Relaxed point defects in Ga2InAlO6 (Cm)

Each is one defect in a periodic cell, named by the atoms that it adds and removes. Nearby atoms may have rearranged, and its site needn't be the most stable one. Unless it was free, the lattice is the bulk crystal's, which may come from another functional.

One O vacancy (Al8Ga16In8O47, charge +2), loosely relaxed in r2SCAN:
79
Lattice="7.5589 1.545 -5.7699 -6.2038 7.725 0.0092 4.8487 7.725 5.7514" pbc="T T T"
O 3.183 6.124 -5.12
Ga 6.187 4.578 -4.584
O 7.272 3.096 -4.343
O 1.068 7.703 -4.327
Al 2.924 7.643 -4.078
Al 2.925 10.856 -4.086
Al 2.851 4.608 -3.996
Ga 0.539 9.266 -3.53
O 4.745 4.599 -3.399
O 4.726 7.718 -3.414
O 4.892 1.539 -3.303
O 2.642 3.052 -2.655
O 2.662 6.139 -2.661
O 2.533 9.266 -2.675
O 2.663 12.4 -2.673
In 4.682 6.176 -1.874
In 4.668 9.26 -1.899
In 4.651 3.09 -1.799
In -1.542 7.723 -1.782
In 4.655 12.359 -1.835
O 6.727 6.181 -1.454
O 0.581 7.804 -1.502
O 0.576 10.73 -1.509
O 6.712 12.338 -1.455
O 0.543 4.661 -1.449
O 6.685 9.252 -1.408
Ga 1.481 3.096 -1.186
Ga 1.528 6.208 -1.154
Ga 1.492 12.345 -1.207
Ga 7.684 7.719 -1.142
Ga 7.665 10.794 -1.118
Ga 1.645 9.268 -0.974
O 4.084 10.787 -0.55
O 4.21 4.658 -0.512
O -2.006 6.16 -0.492
O 4.089 7.743 -0.541
O -2.035 9.271 -0.459
O 4.204 13.989 -0.539
O 1.809 3.099 0.621
O 1.749 12.392 0.63
O 1.73 6.198 0.698
O -4.363 7.707 0.682
O 8.005 7.768 0.673
O 8.003 10.777 0.687
O 1.772 9.276 0.822
Ga 4.847 7.737 1.133
Ga 4.834 10.841 1.131
Ga 4.883 4.637 1.179
Ga -1.337 6.151 1.21
Ga -1.352 9.27 1.229
Ga 4.839 13.95 1.186
O 5.823 12.374 1.418
O -0.375 4.597 1.475
O 5.832 6.206 1.471
O -0.394 7.716 1.532
O 5.793 9.287 1.466
O -0.352 10.812 1.499
Al 1.491 4.595 1.708
Al 1.497 10.915 1.748
Al 1.51 13.944 1.744
Al 7.676 9.272 1.775
Al 1.444 7.703 1.861
O 3.381 4.601 2.303
O 3.365 10.872 2.312
O 3.416 7.713 2.397
O -2.842 9.271 2.374
O 3.377 13.925 2.357
O 1.294 12.357 3.102
O 1.298 15.481 3.113
O 1.34 6.255 3.197
O 1.34 9.137 3.262
In 3.405 6.105 3.782
In 3.388 9.338 3.776
In 3.338 12.376 3.909
O 5.359 9.242 4.342
O -0.82 13.907 4.353
Ga 0.148 12.328 4.593
Ga 0.174 15.447 4.624
O 2.87 10.747 5.207

One O vacancy (Al8Ga16In8O47, charge +1, atomic moments summing to 0.7 μB), loosely relaxed in r2SCAN:
79
Lattice="7.5589 1.545 -5.7699 -6.2038 7.725 0.0092 4.8487 7.725 5.7514" pbc="T T T"
O 3.19 6.119 -5.109
Ga 6.184 4.61 -4.58
O 7.28 3.128 -4.357
O 1.081 7.666 -4.35
Al 2.942 7.646 -4.079
Al 2.934 10.879 -4.071
Al 2.853 4.599 -3.995
Ga 0.5 9.257 -3.71
O 4.746 4.602 -3.391
O 4.734 7.728 -3.416
O 4.902 1.535 -3.325
O 2.665 3.052 -2.658
O 2.669 6.139 -2.663
O 2.516 9.274 -2.696
O 2.664 12.399 -2.654
In 4.697 6.175 -1.869
In 4.658 9.28 -1.884
In 4.663 3.092 -1.797
In -1.544 7.699 -1.794
In 4.674 12.41 -1.843
O 0.561 7.765 -1.513
O 0.56 10.781 -1.493
O 0.548 4.648 -1.449
O 6.738 6.168 -1.434
O 6.693 9.258 -1.437
O 6.716 12.355 -1.423
Ga 1.513 3.105 -1.165
Ga 1.526 6.194 -1.164
Ga 7.685 7.72 -1.16
Ga 1.521 12.349 -1.161
Ga 7.669 10.803 -1.143
Ga 1.555 9.273 -1.04
O 4.154 7.738 -0.564
O 4.2 4.66 -0.494
O -2.008 6.128 -0.506
O -2.026 9.261 -0.476
O 4.138 10.821 -0.544
O 4.177 13.971 -0.513
O 1.831 3.132 0.654
O 1.732 6.195 0.671
O -4.38 7.718 0.681
O 8.012 7.755 0.661
O 8.007 10.771 0.673
O 1.771 12.359 0.672
O 1.762 9.278 0.752
Ga 4.838 7.727 1.141
Ga 4.849 4.659 1.219
Ga -1.336 6.159 1.195
Ga -1.351 9.277 1.221
Ga 4.809 10.808 1.17
Ga 4.835 13.909 1.192
O 5.81 9.272 1.449
O 5.822 12.345 1.447
O -0.374 4.609 1.49
O 5.848 6.206 1.469
O -0.384 7.722 1.483
O -0.377 10.825 1.508
Al 1.515 13.92 1.741
Al 1.505 4.65 1.767
Al 1.475 7.709 1.801
Al 7.665 9.262 1.755
Al 1.496 10.844 1.805
O 3.366 7.716 2.293
O 3.383 4.697 2.388
O -2.836 9.286 2.377
O 3.374 10.769 2.378
O 3.38 13.901 2.365
O 1.298 6.221 3.14
O 1.307 12.337 3.112
O 1.312 15.484 3.101
O 1.292 9.226 3.176
In 3.336 9.182 3.936
In 3.346 12.318 3.901
In 3.346 6.265 3.953
O 5.397 9.276 4.319
O -0.788 13.901 4.329
Ga 0.164 12.338 4.596
Ga 0.166 15.458 4.608
O 2.844 10.749 5.23

One Ga vacancy (Al8Ga15In8O48, charge -3), loosely relaxed in r2SCAN:
79
Lattice="7.5589 1.545 -5.7699 -6.2038 7.725 0.0092 4.8487 7.725 5.7514" pbc="T T T"
O 3.173 6.17 -5.117
Ga 6.216 1.528 -4.571
Ga 6.189 4.615 -4.585
O 7.185 3.085 -4.282
O 1.003 7.706 -4.286
Al 2.851 4.629 -3.979
Al 2.87 7.718 -4.038
Al 2.851 10.785 -4.009
O 4.772 1.553 -3.379
O 4.77 4.653 -3.376
O 4.755 7.725 -3.422
O 2.637 6.108 -2.751
O 2.639 9.338 -2.756
O 2.724 3.12 -2.597
O 8.784 7.616 -2.577
O 2.638 12.361 -2.613
In 4.682 12.344 -1.86
In 4.762 3.103 -1.833
In 4.617 6.227 -1.786
In -1.449 7.727 -1.83
In 4.636 9.208 -1.794
O 0.641 4.706 -1.403
O 6.674 6.155 -1.398
O 0.598 7.736 -1.429
O 6.706 9.246 -1.408
O 0.612 10.752 -1.401
O 6.725 12.349 -1.41
Ga 1.552 3.127 -1.132
Ga 1.696 6.274 -1.102
Ga 7.677 7.69 -1.084
Ga 1.699 9.196 -1.107
Ga 7.706 10.801 -1.115
Ga 1.496 12.341 -1.115
O 3.488 7.722 -0.808
O 4.167 4.633 -0.501
O -1.921 6.169 -0.501
O -1.947 9.275 -0.485
O 10.44 9.276 -0.516
O 4.163 10.796 -0.523
O 4.253 13.918 -0.543
O -4.413 7.712 0.629
O 1.761 3.077 0.709
O 1.687 6.152 0.746
O 8.088 7.721 0.693
O 1.706 9.315 0.737
O 8.075 10.842 0.684
O 1.845 12.356 0.689
Ga 4.868 4.773 1.216
Ga -1.305 6.184 1.218
Ga -1.315 9.308 1.235
Ga 4.888 10.689 1.187
Ga 4.871 13.872 1.173
O 5.836 12.322 1.438
O -0.39 4.604 1.516
O 5.926 6.145 1.51
O -0.359 7.741 1.541
O 5.946 9.317 1.486
O -0.39 10.873 1.513
Al 1.467 4.623 1.819
Al 1.53 7.739 1.784
Al 7.681 9.263 1.764
Al 1.482 10.845 1.804
Al 1.465 13.918 1.768
O 3.358 4.606 2.35
O 3.401 10.832 2.346
O 3.215 7.713 2.435
O -2.807 9.248 2.379
O 3.426 13.905 2.365
O 1.25 9.346 3.17
O 1.368 12.336 3.161
O 1.375 15.449 3.153
In 3.336 6.207 3.838
In 3.371 9.232 3.82
In 3.435 12.358 3.893
O 5.415 9.309 4.352
O -0.814 13.887 4.357
Ga 0.139 15.454 4.543
Ga 0.169 12.346 4.587
O 2.931 10.798 5.203

One Ga vacancy (Al8Ga15In8O48, charge -2, atomic moments summing to 0.9 μB), loosely relaxed in r2SCAN:
79
Lattice="7.5589 1.545 -5.7699 -6.2038 7.725 0.0092 4.8487 7.725 5.7514" pbc="T T T"
O 3.162 6.165 -5.119
Ga 6.227 1.527 -4.565
Ga 6.189 4.62 -4.585
O 7.186 3.089 -4.295
O 1.008 7.702 -4.3
Al 2.85 4.626 -3.978
Al 2.868 7.718 -4.047
Al 2.848 10.79 -4.012
O 4.784 1.548 -3.374
O 4.763 4.644 -3.381
O 4.751 7.727 -3.434
O 2.632 6.114 -2.751
O 2.634 9.33 -2.759
O 2.719 3.102 -2.604
O 8.783 7.63 -2.573
O 2.644 12.373 -2.615
In 4.683 12.349 -1.852
In 4.764 3.101 -1.828
In 4.618 6.228 -1.813
In -1.442 7.731 -1.816
In 4.634 9.213 -1.819
O 0.638 4.696 -1.405
O 6.663 6.16 -1.358
O 0.61 7.736 -1.428
O 6.691 9.245 -1.362
O 0.61 10.768 -1.406
O 6.73 12.348 -1.415
Ga 1.554 3.126 -1.129
Ga 1.689 6.262 -1.1
Ga 7.675 7.692 -1.085
Ga 1.688 9.215 -1.11
Ga 7.7 10.798 -1.118
Ga 1.5 12.349 -1.124
O 3.493 7.723 -0.808
O 4.179 4.643 -0.505
O -1.925 6.168 -0.505
O -1.951 9.28 -0.483
O 10.433 9.274 -0.508
O 4.173 10.788 -0.52
O 4.254 13.913 -0.532
O -4.425 7.717 0.617
O 1.761 3.078 0.706
O 1.684 6.159 0.749
O 8.073 7.723 0.701
O 1.703 9.314 0.735
O 8.052 10.823 0.689
O 1.823 12.37 0.692
Ga 4.844 4.751 1.212
Ga -1.301 6.189 1.212
Ga -1.317 9.312 1.235
Ga 4.869 10.696 1.187
Ga 4.884 13.864 1.18
O 5.836 12.303 1.446
O -0.395 4.608 1.53
O 5.941 6.149 1.504
O 5.952 9.296 1.506
O -0.389 10.883 1.516
O -0.364 7.747 1.552
Al 1.463 4.627 1.813
Al 1.529 7.743 1.784
Al 7.735 9.265 1.791
Al 1.483 10.84 1.8
Al 1.527 13.914 1.795
O 3.402 10.826 2.35
O 3.36 4.617 2.355
O 3.232 7.711 2.446
O -2.813 9.256 2.377
O 3.437 13.906 2.371
O 1.363 12.347 3.148
O 1.376 15.445 3.143
O 1.251 9.334 3.17
In 3.354 9.233 3.838
In 3.319 6.203 3.86
In 3.438 12.351 3.901
O 5.423 9.31 4.288
O -0.801 13.883 4.278
Ga 0.139 15.454 4.538
Ga 0.174 12.342 4.587
O 2.916 10.8 5.207

One Al vacancy (Al7Ga16In8O48, charge -3), loosely relaxed in r2SCAN:
79
Lattice="7.5589 1.545 -5.7699 -6.2038 7.725 0.0092 4.8487 7.725 5.7514" pbc="T T T"
O 3.119 6.188 -5.072
Ga 6.168 1.526 -4.607
Ga 6.221 4.618 -4.564
O 7.161 3.048 -4.267
O 0.976 7.738 -4.241
Al 2.843 4.642 -3.988
Al 2.846 7.727 -3.974
Al 2.836 10.778 -3.951
O 4.716 1.525 -3.413
O 4.723 4.63 -3.422
O 4.724 7.689 -3.408
O 2.645 3.094 -2.618
O 2.638 6.178 -2.64
O 2.684 9.242 -2.641
O 2.64 12.242 -2.598
O 8.879 7.318 -2.505
In 4.692 3.075 -1.882
In 4.772 9.271 -1.901
In 4.653 6.169 -1.849
In -1.5 7.72 -1.8
In 4.675 12.378 -1.845
O 0.518 4.631 -1.489
O 0.517 10.792 -1.5
O 6.68 6.133 -1.392
O 0.568 7.728 -1.399
O 6.835 9.255 -1.434
O 6.713 12.393 -1.381
Ga 7.738 10.855 -1.158
Ga 1.496 3.113 -1.103
Ga 1.516 6.161 -1.083
Ga 7.73 7.657 -1.147
Ga 1.56 9.278 -1.099
Ga 1.48 12.323 -1.119
O 4.264 4.596 -0.546
O -2.02 6.159 -0.5
O 4.265 7.751 -0.546
O -2.034 9.288 -0.519
O 10.335 9.273 -0.539
O 4.371 10.807 -0.548
O 4.267 13.924 -0.49
O 1.996 5.832 0.576
O 2.034 9.623 0.557
O 1.726 3.025 0.723
O -4.446 7.714 0.694
O 7.962 7.724 0.694
O 7.974 10.825 0.689
O 1.784 12.423 0.698
Ga 4.846 4.639 1.176
Ga -1.324 6.192 1.211
Ga 4.849 7.736 1.183
Ga -1.33 9.261 1.196
Ga 4.862 10.817 1.193
Ga 4.865 13.905 1.214
O -0.384 4.613 1.5
O 5.838 6.178 1.461
O -0.474 7.727 1.489
O 5.86 9.284 1.466
O -0.362 10.83 1.454
O 5.85 12.366 1.494
Al 1.502 4.625 1.781
Al 7.689 9.274 1.762
Al 1.514 10.816 1.76
Al 1.483 13.923 1.793
O 3.439 4.555 2.374
O -2.825 9.275 2.36
O 3.443 10.909 2.369
O 3.396 13.943 2.377
O 3.648 7.732 2.508
O 1.291 12.478 3.136
O 1.292 15.47 3.146
O 1.324 9.665 3.249
In 3.279 6.196 3.829
In 3.286 9.263 3.827
In 3.316 12.353 3.922
O 5.365 9.301 4.351
O -0.853 13.915 4.384
Ga 0.138 12.383 4.614
Ga 0.107 15.469 4.613
O 2.896 10.801 5.257

One In vacancy (Al8Ga16In7O48, charge -3), relaxed in r2SCAN:
79
Lattice="7.5589 1.545 -5.7699 -6.2038 7.725 0.0092 4.8487 7.725 5.7514" pbc="T T T"
O 3.071 6.125 -5.092
Ga 6.292 1.527 -4.536
Ga 6.227 4.66 -4.544
O 7.211 3.11 -4.309
O 0.996 7.66 -4.295
Al 2.852 4.614 -3.95
Al 2.895 7.769 -3.977
Al 2.905 10.723 -4.006
O 4.696 7.632 -3.544
O 4.804 1.566 -3.392
O 4.77 4.648 -3.382
O 2.621 9.265 -2.825
O 2.656 6.11 -2.655
O 2.711 3.071 -2.623
O 2.638 12.425 -2.639
In 4.683 6.411 -1.857
In 4.649 12.086 -1.87
In 4.865 3.151 -1.838
In -1.3 7.779 -1.839
O 0.593 4.681 -1.429
O 6.728 6.19 -1.391
O 0.748 7.826 -1.353
O 6.626 9.258 -1.391
O 6.692 12.302 -1.426
O 0.719 10.76 -1.348
Ga 1.532 3.107 -1.161
Ga 1.613 6.233 -1.084
Ga 7.632 7.788 -1.142
Ga 2.078 9.303 -1.054
Ga 7.628 10.728 -1.128
Ga 1.554 12.371 -1.097
O 4.275 4.709 -0.552
O -1.879 6.243 -0.537
O 3.784 7.719 -0.491
O 10.505 9.225 -0.504
O -1.91 9.313 -0.542
O 3.78 10.765 -0.492
O 4.252 13.771 -0.55
O -4.439 7.698 0.577
O 1.735 3.088 0.661
O 8.01 7.753 0.684
O 7.999 10.802 0.697
O 1.754 6.143 0.758
O 1.781 9.289 0.802
O 1.739 12.437 0.751
Ga 4.71 7.762 1.081
Ga 4.717 10.751 1.078
Ga 4.839 4.677 1.19
Ga -1.361 6.22 1.231
Ga -1.346 9.29 1.21
Ga 4.874 13.835 1.164
O 5.775 9.258 1.443
O -0.368 4.662 1.515
O 5.793 6.263 1.454
O -0.351 7.748 1.504
O -0.368 10.858 1.519
O 5.794 12.251 1.456
Al 1.494 4.594 1.801
Al 1.488 7.725 1.813
Al 7.702 9.281 1.78
Al 1.485 10.844 1.801
Al 1.484 13.975 1.791
O -2.855 9.328 2.217
O 3.386 4.597 2.362
O 3.36 7.712 2.404
O 3.359 10.833 2.399
O 3.422 13.933 2.362
O 1.361 15.47 3.11
O 1.288 6.195 3.182
O 1.285 9.271 3.206
O 1.3 12.375 3.173
In 3.313 6.096 3.916
In 3.32 9.257 3.933
In 3.377 12.388 3.909
O 5.402 9.285 4.258
O -0.816 13.876 4.27
Ga 0.148 15.439 4.529
Ga 0.104 12.307 4.62
O 2.905 10.842 5.253

One In vacancy (Al8Ga16In7O48, charge -2, atomic moments summing to 0.9 μB), loosely relaxed in r2SCAN:
79
Lattice="7.5589 1.545 -5.7699 -6.2038 7.725 0.0092 4.8487 7.725 5.7514" pbc="T T T"
O 3.079 6.102 -5.117
Ga 6.261 1.52 -4.56
Ga 6.233 4.652 -4.539
O 7.218 3.084 -4.29
O 1.003 7.67 -4.284
Al 2.892 7.692 -4.055
Al 2.896 10.786 -4.083
Al 2.855 4.592 -3.954
O 4.667 7.659 -3.542
O 4.805 1.566 -3.388
O 4.778 4.648 -3.378
O 2.694 9.259 -2.797
O 2.658 6.113 -2.674
O 2.63 12.426 -2.652
O 2.72 3.072 -2.627
In 4.674 6.411 -1.856
In 4.627 12.092 -1.866
In 4.889 3.149 -1.833
In -1.278 7.784 -1.837
O 0.595 4.701 -1.44
O 6.717 6.191 -1.398
O 0.82 7.883 -1.388
O 6.607 9.248 -1.391
O 0.781 10.72 -1.369
O 6.667 12.284 -1.433
Ga 1.525 3.12 -1.19
Ga 1.617 6.245 -1.095
Ga 7.63 7.786 -1.14
Ga 7.616 10.716 -1.12
Ga 1.542 12.372 -1.104
Ga 2.206 9.31 -0.93
O 4.282 4.713 -0.558
O -1.865 6.258 -0.532
O 3.761 7.762 -0.5
O 10.491 9.222 -0.518
O -1.897 9.314 -0.535
O 3.764 10.724 -0.495
O 4.25 13.769 -0.544
O 1.728 3.108 0.639
O -4.463 7.694 0.586
O 1.745 6.162 0.75
O 8.012 7.752 0.683
O 8.001 10.792 0.697
O 1.73 12.434 0.746
O 1.77 9.292 0.862
Ga 4.706 7.768 1.086
Ga 4.715 10.749 1.089
Ga 4.834 4.681 1.189
Ga -1.364 6.224 1.236
Ga -1.348 9.285 1.219
Ga 4.872 13.833 1.171
O 5.785 6.268 1.447
O 5.774 9.259 1.444
O 5.795 12.248 1.444
O -0.377 4.665 1.52
O -0.361 7.748 1.521
O -0.384 10.857 1.526
Al 1.486 4.614 1.798
Al 7.701 9.275 1.785
Al 1.472 10.858 1.829
Al 1.482 13.979 1.787
Al 1.478 7.724 1.851
O -2.894 9.305 2.218
O 3.375 4.591 2.355
O 3.359 7.708 2.407
O 3.358 10.843 2.404
O 3.425 13.938 2.369
O 1.366 15.468 3.113
O 1.283 6.194 3.18
O 1.28 9.267 3.232
O 1.296 12.369 3.169
In 3.313 6.092 3.91
In 3.321 9.261 3.929
In 3.372 12.394 3.919
O 5.404 9.286 4.265
O -0.819 13.871 4.277
Ga 0.147 15.436 4.523
Ga 0.083 12.288 4.594
O 2.922 10.839 5.26

One interstitial O atom (Al8Ga16In8O49, charge -2), loosely relaxed in r2SCAN:
81
Lattice="7.5589 1.545 -5.7699 -6.2038 7.725 0.0092 4.8487 7.725 5.7514" pbc="T T T"
O 3.119 6.178 -5.031
Ga 6.244 4.638 -4.553
Ga 6.236 1.548 -4.547
O 7.227 3.09 -4.28
O 1.008 7.723 -4.26
Al 2.823 4.615 -3.969
Al 2.898 10.82 -3.999
Al 2.875 7.736 -3.945
O 4.758 1.565 -3.404
O 4.763 4.634 -3.409
O 4.766 7.698 -3.405
O 2.709 9.207 -2.694
O 2.717 12.389 -2.707
O 2.685 3.107 -2.626
O 2.71 6.172 -2.601
In 4.806 6.178 -1.852
In 4.74 12.323 -1.862
In 4.753 3.109 -1.847
In -1.408 7.758 -1.837
In 4.725 9.293 -1.845
O 6.849 9.042 -1.645
O 0.589 4.698 -1.391
O 6.854 6.02 -1.39
O 0.654 7.82 -1.394
O 0.573 10.79 -1.435
Ga 1.52 3.121 -1.158
Ga 1.576 6.25 -1.104
Ga 7.786 7.59 -1.134
Ga 7.443 10.797 -1.125
Ga 1.738 9.386 -1.033
Ga 1.747 12.192 -1.042
O 5.548 10.812 -0.65
O 3.197 10.797 -0.597
O 4.231 4.659 -0.516
O -1.951 6.195 -0.526
O 4.218 7.733 -0.51
O 10.467 9.227 -0.509
O -2.003 9.28 -0.522
O 4.207 13.866 -0.514
O 1.808 3.092 0.655
O 1.801 6.178 0.721
O -4.389 7.735 0.684
O 7.963 7.733 0.705
O 7.98 10.819 0.676
O 1.704 9.205 0.819
O 1.691 12.414 0.81
Ga 4.691 10.814 0.986
Ga 4.9 4.645 1.189
Ga -1.34 6.166 1.197
Ga 4.835 7.749 1.225
Ga -1.318 9.26 1.176
Ga 4.885 13.904 1.194
O -0.352 10.809 1.441
O -0.344 4.639 1.508
O -0.369 7.702 1.454
O 5.771 9.297 1.533
O 5.771 12.338 1.547
O 5.813 6.215 1.551
Al 1.538 4.616 1.792
Al 1.468 7.699 1.85
Al 7.668 9.297 1.761
Al 1.483 10.802 1.824
Al 1.49 13.939 1.834
O 3.434 4.624 2.345
O -2.792 9.258 2.327
O 3.361 10.807 2.347
O 3.375 7.727 2.399
O 3.426 13.965 2.364
O 1.379 6.106 3.136
O 1.337 15.502 3.145
O 1.239 9.261 3.223
O 1.381 12.467 3.186
In 3.406 6.151 3.903
In 3.276 9.272 3.939
In 3.415 12.378 3.866
O -0.694 11.005 4.113
O 5.368 9.31 4.336
O -0.77 13.963 4.377
Ga 0.185 15.517 4.623
Ga 0.245 12.434 4.659
O 2.919 10.864 5.251

One interstitial O atom (Al8Ga16In8O49, charge -1, atomic moments summing to 0.9 μB), loosely relaxed in r2SCAN:
81
Lattice="7.5589 1.545 -5.7699 -6.2038 7.725 0.0092 4.8487 7.725 5.7514" pbc="T T T"
O 3.121 6.177 -5.033
Ga 6.24 1.549 -4.555
Ga 6.244 4.639 -4.562
O 7.224 3.093 -4.266
O 1.009 7.725 -4.256
Al 2.832 4.619 -3.966
Al 2.872 7.729 -3.956
Al 2.893 10.82 -3.993
O 4.761 1.564 -3.411
O 4.766 4.627 -3.41
O 4.769 7.697 -3.417
O 2.712 9.221 -2.655
O 2.726 12.372 -2.657
O 2.688 3.103 -2.626
O 2.705 6.174 -2.608
In 4.759 3.098 -1.857
In 4.778 6.178 -1.858
In -1.444 7.743 -1.852
In 4.744 9.259 -1.871
In 4.772 12.378 -1.903
O 6.852 9.103 -1.608
O 0.584 4.67 -1.385
O 6.832 6.088 -1.407
O 0.615 7.765 -1.412
O 0.604 10.793 -1.425
Ga 1.532 3.106 -1.146
Ga 1.572 6.213 -1.115
Ga 7.8 7.638 -1.133
Ga 1.655 9.302 -1.076
Ga 7.496 10.81 -1.138
Ga 1.669 12.274 -1.078
O 5.43 10.833 -0.662
O 4.241 4.644 -0.527
O -1.971 6.186 -0.527
O 4.217 7.73 -0.517
O 10.455 9.24 -0.512
O -1.991 9.277 -0.527
O 4.212 13.878 -0.525
O 3.295 10.764 -0.399
O 1.805 3.094 0.677
O 1.8 6.187 0.711
O -4.399 7.734 0.697
O 7.974 7.734 0.702
O 7.951 10.818 0.67
O 1.706 9.234 0.772
O 1.704 12.392 0.767
Ga 4.755 10.811 1.087
Ga 4.903 4.646 1.176
Ga -1.332 6.164 1.185
Ga 4.839 7.744 1.211
Ga -1.323 9.257 1.173
Ga 4.88 13.908 1.185
O -0.338 4.637 1.512
O 5.825 6.21 1.53
O -0.363 7.705 1.46
O 5.793 9.283 1.53
O -0.364 10.808 1.464
O 5.786 12.351 1.553
Al 1.536 4.634 1.784
Al 1.482 7.708 1.835
Al 7.68 9.291 1.768
Al 1.475 10.81 1.833
Al 1.496 13.934 1.819
O 3.431 4.649 2.331
O -2.794 9.26 2.338
O 3.379 7.738 2.383
O 3.365 10.808 2.375
O 3.415 13.947 2.352
O 1.374 6.126 3.131
O 1.33 15.489 3.141
O 1.256 9.267 3.191
O 1.37 12.438 3.157
In 3.405 6.172 3.901
In 3.288 9.277 3.942
In 3.412 12.372 3.872
O -0.684 10.976 4.159
O 5.376 9.3 4.346
O -0.768 13.946 4.37
Ga 0.183 15.503 4.627
Ga 0.262 12.43 4.659
O 2.896 10.86 5.254

One interstitial Ga atom (Al8Ga17In8O48, charge +3), loosely relaxed in r2SCAN:
81
Lattice="7.5589 1.545 -5.7699 -6.2038 7.725 0.0092 4.8487 7.725 5.7514" pbc="T T T"
O 3.141 6.174 -5.079
Ga 6.015 1.453 -4.672
Ga 6.001 4.671 -4.686
O 6.934 3.069 -4.39
O 0.971 7.754 -4.36
Al 2.82 4.642 -3.982
Al 2.842 7.69 -4.048
O 4.698 4.664 -3.376
O 4.72 7.731 -3.43
O 4.731 1.55 -3.327
Al 1.827 10.815 -3.059
O 2.622 6.179 -2.661
O 2.647 9.278 -2.688
O 2.668 3.053 -2.614
O 2.599 12.367 -2.639
In 4.738 3.116 -1.866
In 4.81 9.281 -1.949
In 4.739 12.331 -1.881
In 4.644 6.226 -1.845
In -1.462 7.721 -1.831
O 0.787 10.801 -1.567
O 0.493 4.646 -1.46
O 6.714 6.257 -1.43
O 0.599 7.748 -1.397
O 6.774 9.282 -1.352
O 6.752 12.346 -1.396
Ga 1.389 3.089 -1.29
Ga 1.502 6.152 -1.155
Ga 7.774 7.763 -1.122
Ga 7.76 10.829 -1.079
Ga 1.789 9.092 -0.988
Ga 1.531 12.522 -1.013
O 3.974 7.847 -0.569
O 10.248 9.231 -0.617
O 4.084 10.765 -0.61
O 4.309 4.633 -0.539
O -1.963 6.2 -0.515
O 4.136 13.847 -0.546
O -1.83 9.295 -0.321
O 1.888 3.09 0.526
O -4.298 7.659 0.516
O 1.817 6.1 0.66
O 8.018 7.771 0.702
O 8.012 10.825 0.733
O 1.836 12.452 0.742
Ga -3.391 9.241 0.775
O 1.529 9.269 0.787
Ga 4.785 7.779 1.119
Ga 4.8 10.826 1.104
Ga 4.84 4.713 1.207
Ga -1.346 6.101 1.189
Ga 4.84 13.893 1.155
Ga -0.677 9.272 1.271
O -0.38 4.528 1.417
O 5.81 6.272 1.443
O 5.785 9.296 1.46
O -0.257 11.005 1.503
O 5.806 12.341 1.452
O -0.283 7.541 1.576
Al 1.49 4.591 1.727
Al 1.53 7.56 1.83
Al 7.662 9.294 1.784
Al 1.497 13.996 1.798
Al 1.536 10.957 1.85
O 3.354 4.566 2.329
O 3.346 7.702 2.326
O -2.399 9.275 2.332
O 3.359 10.818 2.315
O 3.407 13.96 2.359
O 1.301 6.092 3.108
O 1.23 9.283 3.138
O 1.304 12.447 3.131
O 1.311 15.496 3.13
In 3.312 6.126 3.882
In 3.264 9.257 3.85
In 3.324 12.393 3.865
O 5.299 9.239 4.322
O -0.869 13.827 4.294
Ga 0.033 15.385 4.459
Ga 0.18 12.33 4.626
O 2.69 10.831 5.137

One interstitial Ga atom (Al8Ga17In8O48, charge +1), loosely relaxed in r2SCAN:
81
Lattice="7.5589 1.545 -5.7699 -6.2038 7.725 0.0092 4.8487 7.725 5.7514" pbc="T T T"
O 3.11 6.175 -5.032
Ga 5.985 4.704 -4.656
Ga 5.994 1.436 -4.647
O 6.852 3.074 -4.438
O 0.972 7.761 -4.313
Al 2.839 7.684 -3.986
Al 2.805 4.635 -3.933
O 4.668 4.666 -3.358
O 4.716 7.713 -3.4
O 4.693 1.524 -3.319
Ga 1.98 10.822 -3.191
O 2.653 3.051 -2.593
O 8.815 4.778 -2.577
O 2.599 6.161 -2.62
O 2.637 9.131 -2.613
In 4.747 3.09 -1.858
In 4.77 9.27 -1.89
In 4.637 6.209 -1.808
In -1.529 7.73 -1.789
In 4.734 12.35 -1.848
O 0.785 10.8 -1.57
O 0.493 4.639 -1.382
O 6.694 6.256 -1.388
O 6.768 9.29 -1.365
O 6.757 12.357 -1.376
O 0.513 7.721 -1.334
Ga 1.422 3.092 -1.212
Ga 1.499 6.159 -1.107
Ga 7.752 7.761 -1.099
Ga 7.751 10.829 -1.063
Ga 1.648 9.125 -0.979
Ga 1.501 12.503 -0.984
O 10.22 9.224 -0.594
O 4.117 10.786 -0.565
O 4.283 4.601 -0.513
O -2.024 6.183 -0.478
O 4.042 7.803 -0.512
O 4.157 13.866 -0.492
O -1.928 9.283 -0.264
O 1.916 3.05 0.606
O -4.28 7.726 0.592
O 1.822 6.115 0.706
O 7.983 7.76 0.729
Al -3.389 9.252 0.825
O 1.536 9.269 0.828
O 7.973 10.822 0.756
O 1.807 12.44 0.781
Ga 4.833 4.7 1.223
Ga -1.365 6.114 1.218
Ga 4.798 7.755 1.17
Ga 4.809 10.824 1.152
Ga 4.84 13.904 1.208
Ga -0.748 9.269 1.302
O -0.379 4.547 1.446
O 5.809 6.245 1.505
O 5.786 9.288 1.495
O -0.274 10.983 1.547
O 5.799 12.347 1.51
O -0.288 7.554 1.585
Al 1.488 4.624 1.788
Al 7.644 9.288 1.814
Al 1.479 13.98 1.832
Al 1.531 7.59 1.865
Al 1.53 10.941 1.89
O -2.467 9.268 2.343
O 3.361 4.595 2.36
O 3.352 7.714 2.369
O 3.36 10.819 2.351
O 3.386 13.955 2.389
O 1.294 6.134 3.136
O 1.275 15.472 3.145
O 1.253 9.294 3.173
O 1.296 12.434 3.166
In 3.315 6.125 3.918
In 3.279 9.265 3.915
In 3.33 12.398 3.897
O 5.307 9.252 4.363
O -0.866 13.846 4.366
Ga 0.047 15.4 4.537
Ga 0.18 12.342 4.664
O 2.664 10.852 5.164
